Relaxed structures: PtTeSe on Mo0.75W0.25Se2

In the stack, the two sheets are strained by up to about 3% to share a cell.

The stack (Mo12Pt13Se45Te13W4), relaxed in r2SCAN+rVV10:
87
Lattice="13.5281 0 0 -6.764 11.7156 0 0 0 23.5027" pbc="T T F"
Se 0.004 1.954 7.028
Se 3.379 1.955 7.029
Se 6.767 1.955 7.029
Se 10.142 1.954 7.029
Se -1.691 4.88 7.023
Se 1.691 4.877 7.025
Se 5.074 4.881 7.025
Se 8.454 4.877 7.028
Se -3.38 7.813 7.027
Se -0.004 7.813 7.026
Se 3.386 7.814 7.026
Se 6.761 7.813 7.03
Se -5.073 10.739 7.025
Se -1.692 10.736 7.027
Se 1.691 10.74 7.024
Se 5.073 10.736 7.029
Mo -1.69 2.933 8.661
W 1.693 2.93 8.662
Mo 5.074 2.937 8.663
W 8.455 2.928 8.665
Mo -3.376 5.852 8.66
Mo -0.005 5.854 8.655
Mo 3.39 5.857 8.659
Mo 6.759 5.855 8.663
Mo -5.073 8.793 8.664
W -1.694 8.786 8.66
Mo 1.69 8.795 8.658
W 5.073 8.788 8.664
Mo -6.758 11.712 8.664
Mo -3.389 11.713 8.663
Mo 0.004 11.713 8.662
Mo 3.375 11.712 8.663
Se 0.007 1.956 10.298
Se 3.382 1.958 10.3
Se 6.766 1.955 10.303
Se 10.144 1.953 10.301
Se -1.686 4.878 10.293
Se 1.695 4.883 10.288
Se 5.075 4.885 10.302
Se 8.457 4.875 10.301
Se -3.379 7.806 10.295
Se -0.006 7.81 10.285
Se 3.381 7.817 10.293
Se 6.76 7.812 10.301
Se -5.072 10.738 10.305
Se -1.695 10.733 10.298
Se 1.685 10.74 10.3
Se 5.071 10.737 10.302
Se 2.39 0.771 13.731
Se 12.271 1.671 13.734
Se 8.633 2.574 13.731
Se 4.994 3.471 13.732
Se 1.347 4.371 13.741
Se -2.297 5.279 13.74
Se 7.595 6.178 13.732
Se 3.957 7.073 13.737
Se 0.314 7.983 13.743
Se -3.332 8.888 13.735
Se 6.555 9.782 13.73
Se 2.915 10.684 13.733
Se -0.727 11.588 13.733
Pt 0.309 0.169 15.076
Pt 10.196 1.072 15.08
Pt 6.554 1.971 15.079
Pt 2.912 2.872 15.081
Pt -0.732 3.774 15.082
Pt 9.154 4.676 15.081
Pt 5.513 5.578 15.079
Pt 1.872 6.478 15.083
Pt -1.773 7.381 15.08
Pt 8.114 8.281 15.078
Pt 4.473 9.183 15.079
Pt 0.832 10.084 15.081
Pt -2.812 10.984 15.079
Te 8.114 0.472 16.55
Te 4.474 1.372 16.549
Te 0.83 2.272 16.547
Te 10.714 3.174 16.549
Te 7.073 4.074 16.55
Te 3.434 4.975 16.548
Te -0.211 5.878 16.547
Te -3.853 6.779 16.547
Te 6.034 7.679 16.547
Te 2.392 8.581 16.547
Te -1.25 9.484 16.548
Te -4.893 10.384 16.546
Te 4.992 11.285 16.546
